Relaxed surfaces of Sc2Ge2O7 (C2/m)

Miller indices refer to the conventional cell with roughly a = 6.6 Å, b = 8.7 Å, c = 4.9 Å, beta = 102.3°. A slab's termination, or an adsorbate's site, needn't be the most stable one. Unless it was free, the lattice is the bulk crystal's, which may come from another functional.

A (110) slab (4 Ge, 14 O and 4 Sc atoms), relaxed in r2SCAN:
22
Lattice="4.9206 0 0 0.7218 5.4025 0 0 0 24.319" pbc="T T F"
O 2.258 2.008 7.408
O 4.795 4.87 7.724
Sc 0.807 3.151 8.188
Ge 3.229 0.871 8.31
O 4.423 1.916 9.156
O 2.078 0.372 9.545
O 1.448 3.367 10.068
Ge 2.419 4.637 10.792
Sc 4.952 2.149 11.182
O 3.826 3.939 11.549
O 0.715 0.25 11.83
O 3.484 1.353 12.489
O 1.095 3.066 12.769
Sc 4.89 4.857 13.137
Ge 2.502 2.369 13.527
O 3.473 3.639 14.251
O 2.121 1.232 14.774
O 5.418 5.09 15.163
Ge 0.969 0.732 16.009
Sc 4.113 3.855 16.131
O 5.046 2.136 16.595
O 2.663 4.998 16.911

A (111) slab (8 Ge, 28 O and 8 Sc atoms), relaxed in r2SCAN:
44
Lattice="5.4506 0 0 0.8418 7.7663 0 0 0 26.9373" pbc="T T F"
O 3.84 1.057 7.541
O 3.723 4.446 7.941
O 1.202 6.049 7.907
Sc 4.887 2.836 8.214
Ge 5.701 7.493 8.275
O 0.578 0.921 8.731
O 1.316 3.321 8.719
Ge 2.237 4.822 8.77
Sc 2.428 1.197 9.246
O 4.43 7.144 9.419
O 3.831 2.545 9.914
O 2.477 5.252 10.49
O 2.11 0.526 11.177
Sc 4.119 6.458 11.27
Ge 4.205 3.079 11.528
O 5.09 4.592 11.505
O 5.931 6.918 12.142
O 5.353 1.98 12.166
Ge 0.78 0.473 12.323
Sc 1.489 4.904 12.361
O 2.843 3.221 12.597
O 2.858 6.396 12.956
O 1.29 0.895 13.982
O 1.305 4.07 14.34
Sc 2.658 2.387 14.577
Ge 3.367 6.818 14.615
O 3.667 0.373 14.795
O 4.244 5.311 14.771
O 4.508 2.699 15.433
Ge 5.393 4.212 15.409
Sc 5.478 0.833 15.667
O 2.037 6.765 15.76
O 1.67 2.039 16.447
O 5.767 4.746 17.023
O 5.168 0.147 17.519
Sc 1.72 6.094 17.691
Ge 1.911 2.469 18.167
O 2.832 3.97 18.218
O 3.569 6.37 18.207
Sc 4.711 4.455 18.723
Ge 4.739 7.564 18.663
O 2.945 1.242 19.03
O 0.425 2.845 18.996
O 5.758 6.234 19.396

A (20-1) slab (16 Ge, 56 O and 16 Sc atoms), relaxed in r2SCAN with the first 34 atoms held:
88
Lattice="6.8423 0 0 -2.6216 13.4312 0 0 0 26.8391" pbc="T T F"
O 4.784 1.695 11.64
O 3.474 8.411 11.64
Ge 3.428 2.812 11.718
Ge 2.117 9.528 11.718
Sc -0.003 2.151 11.927
Sc 3.42 6.306 11.927
Sc -1.313 8.866 11.927
Sc 2.109 13.022 11.927
Ge -0.011 5.645 12.136
Ge -1.322 12.36 12.136
O 6.786 0.046 12.214
O 5.475 6.762 12.214
O -0.336 4.031 12.738
O 1.511 6.273 12.738
O -1.647 10.747 12.738
O 0.2 12.988 12.738
O 3.218 2.985 13.42
O 1.908 9.7 13.42
O -0.07 1.938 14.101
O 3.616 6.413 14.101
O -1.38 8.654 14.101
O 2.305 13.128 14.101
O -0.349 5.924 14.625
O -1.66 12.639 14.625
Ge 6.448 0.325 14.703
Ge 5.137 7.041 14.703
Sc -0.403 3.819 14.912
Sc 1.706 6.379 14.912
Sc -1.713 10.535 14.912
Sc 0.395 13.095 14.912
Ge 3.009 3.158 15.121
Ge 1.698 9.873 15.121
O 1.653 4.275 15.199
O 0.342 10.99 15.199
O 5.281 0.152 7.624
O 5.592 4.849 8.297
O 0.57 7.052 8.303
O 4.347 11.329 8.321
O 1.877 0.257 8.356
O 1.717 4.248 8.407
O 0.421 10.93 8.367
Ge 0.353 5.377 8.75
Sc 2.455 11.79 8.656
Ge -0.974 12.01 8.773
O 2.476 9.224 8.941
Ge 5.068 1.228 8.962
Sc 1.646 2.061 8.981
O 3.787 2.491 8.961
Sc 3.799 4.564 8.989
Sc 0.425 8.883 8.979
O -0.295 1.98 9.644
Ge 3.705 8.236 9.558
O 3.451 6.545 9.751
O -1.522 8.765 9.765
O 1.925 13.277 9.962
O 0.442 5.285 10.507
O -0.89 11.872 10.524
O 1.902 2.238 11.073
O 3.754 4.425 11.096
O 0.638 8.818 11.093
O 2.474 11.085 11.075
O 4.488 3.867 15.746
O 1.372 8.261 15.743
O 2.652 1.6 15.764
O 3.224 10.448 15.766
O 6.017 0.813 16.315
O 4.684 7.4 16.332
O 0.58 12.839 16.877
O -0.194 3.921 17.074
O 1.675 6.14 17.088
O -1.421 10.705 17.195
Ge 1.421 4.449 17.281
O 2.65 3.462 17.898
Sc 4.701 3.802 17.86
Sc 1.327 8.121 17.85
O 1.339 10.194 17.879
Sc 3.48 10.625 17.858
Ge 0.058 11.457 17.877
Ge 6.1 0.675 18.066
Ge 4.773 7.308 18.089
Sc 2.671 0.896 18.183
O 3.409 8.437 18.432
O 0.779 1.356 18.518
O 4.705 1.755 18.472
O 4.556 5.633 18.536
O -0.465 7.836 18.542
O 3.249 12.428 18.483
O -0.155 12.533 19.215
